Relaxed surfaces of NaPb8Li6Cl24 (P-1)

Miller indices refer to the conventional cell with roughly a = 14.4 Å, b = 14.2 Å, c = 14.2 Å, alpha = 129.5°, beta = 80.9°, gamma = 79.7°. A slab's termination, or an adsorbate's site, needn't be the most stable one. Unless it was free, the lattice is the bulk crystal's, which may come from another functional.

A (010) slab (96 Cl, 24 Li, 4 Na and 32 Pb atoms), relaxed in r2SCAN with the first 85 atoms held:
156
Lattice="14.3898 0 0 2.0816 14.4528 0 0 0 34.4635" pbc="T T F"
Cl 7.474 3.445 11.886
Cl 5.122 12.691 12.065
Cl 4.796 6.504 12.167
Cl 14.677 3.681 12.311
Cl 1.662 11.301 12.28
Cl 9.009 11.23 12.542
Pb 10.031 8.298 12.596
Pb 10.222 4.027 12.943
Pb 2.951 8.7 12.95
Cl 4.164 1.496 13.35
Pb 3.142 4.428 13.297
Cl 11.511 1.426 13.613
Cl 12.886 9.046 13.582
Cl 8.377 6.223 13.725
Cl 8.051 0.035 13.827
Cl 5.699 9.282 14.007
Li 6.174 6.912 14.404
Pb 6.651 2.415 14.51
Cl 1.729 6.613 14.497
Li 16.006 12.237 14.475
Cl 2.742 14.365 14.545
Li 13.709 6.979 14.63
Li 9.034 12.504 14.615
Cl 12.306 5.053 14.67
Cl 13.656 12.507 14.907
Pb 13.737 2.563 15.08
Cl 5.185 4.82 15.154
Cl 2.493 10.124 15.533
Cl 9.428 9.382 15.573
Cl 2.066 3.19 15.655
Cl 6.882 12.563 15.665
Cl 9.201 3.175 15.756
Pb 10.016 0.282 15.917
Pb 3.018 0.321 16.05
Pb 12.421 10.356 16.249
Na 5.186 10.534 16.611
Cl 10.423 12.537 16.754
Cl 13.447 7.666 16.869
Cl 5.918 1.153 17.019
Cl 6.575 7.542 16.952
Cl 12.74 0.715 17.136
Cl 9.995 6.362 17.328
Li 8.291 13.119 17.669
Cl 3.089 5.984 17.772
Cl 3.782 12.951 17.838
Li 1.798 3.957 17.904
Pb 1.587 8.484 17.905
Pb 8.782 8.484 17.905
Li 15.766 13.012 17.906
Cl 13.782 4.018 17.972
Cl 14.475 10.985 18.038
Li 9.272 3.85 18.141
Cl 7.569 10.607 18.482
Cl 2.743 1.801 18.675
Cl 9.564 1.363 18.791
Cl 4.117 9.303 18.941
Cl 10.989 9.427 18.859
Cl 7.141 4.432 19.056
Na 12.378 6.435 19.2
Pb 5.143 6.613 19.562
Pb 12.464 2.195 19.76
Pb 5.466 2.234 19.894
Cl 10.682 4.406 20.145
Cl 8.363 13.794 20.055
Cl 8.136 7.587 20.237
Cl 15.498 13.779 20.155
Cl 15.071 6.845 20.277
Cl 12.379 12.149 20.656
Pb 3.827 14.406 20.731
Cl 3.908 4.462 20.903
Cl 5.257 11.916 21.14
Li 8.53 4.465 21.196
Li 3.855 9.99 21.181
Pb 8.831 0.101 21.301
Cl 0.432 2.603 21.265
Li 1.558 4.732 21.335
Cl 15.835 10.356 21.313
Li 11.39 10.057 21.407
Cl 11.865 7.687 21.804
Cl 7.432 2.481 21.983
Cl 9.187 10.746 22.085
Cl 3.971 1.09 22.198
Cl 4.678 7.923 22.229
Cl 11.319 1.02 22.46
Pb 14.422 12.54 22.513
Cl 5.866 1.485 7.331
Cl 3.608 6.613 7.609
Pb 4.416 4.039 7.693
Pb 11.452 3.25 7.829
Cl 10.196 5.577 7.97
Cl 13.185 0.796 8.063
Cl 11.369 14.314 8.159
Cl 13.451 8.031 8.352
Li 7.159 14.169 8.545
Cl 15.004 11.533 8.576
Li 13.6 13.517 8.675
Cl 13.674 4.459 8.751
Cl 6.661 4.788 8.821
Cl 7.467 11.755 8.916
Li 11.341 7.307 9.012
Cl 2.812 0.236 9.24
Na 7.649 2.169 9.28
Li 3.251 7.227 9.72
Pb 0.711 2.142 9.785
Pb 10.128 12.57 9.973
Cl 3.234 3.78 10.149
Cl 10.979 9.583 10.098
Pb 2.997 12.396 10.136
Cl 3.977 9.519 10.201
Cl 10.731 2.503 10.344
Pb 13.818 9.724 10.347
Cl 6.32 0.195 10.65
Cl 8.012 7.856 10.683
Li 13.899 5.568 10.918
Cl 1.226 7.281 11.022
Cl 12.802 12.868 10.992
Li 6.899 5.71 11.062
Cl 11.555 6.2 11.333
Pb 6.583 10.353 11.276
Cl 14.03 0.14 11.351
Li 4.074 0.203 11.371
Li 11.662 0.474 11.473
Pb 14.59 8.287 22.901
Pb 7.2 12.958 22.991
Cl 2.901 13.365 23.286
Cl 8.388 5.785 23.512
Pb 7.359 8.845 23.549
Cl 1.348 5.599 23.569
Cl 12.713 10.506 23.692
Cl 10.03 13.547 23.893
Li 10.409 11.149 24.101
Cl 12.295 4.373 24.215
Li 3.788 2.008 24.521
Pb 11.085 6.911 24.546
Cl 5.925 10.994 24.587
Na 6.889 1.499 24.651
Cl 2.416 9.309 24.726
Cl 5.307 3.87 24.863
Pb 3.731 6.808 24.878
Li 3.458 11.665 25.069
Cl 13.107 14.143 25.138
Pb 14.007 0.865 25.238
Cl 4.738 0.062 25.33
Cl 9.445 9.338 25.311
Cl 1.764 2.541 25.546
Cl 13.543 7.588 25.63
Cl 8.95 2.648 25.78
Cl 6.232 7.687 25.894
Li 11.095 3.548 26.138
Pb 14.541 4.884 26.094
Pb 7.634 5.02 26.061
Cl 2.447 13.243 26.652
Cl 12.867 13.07 26.823
Cl 10.314 5.698 26.96
Cl 12.904 2.502 27.226
Cl 2.446 6.091 27.162
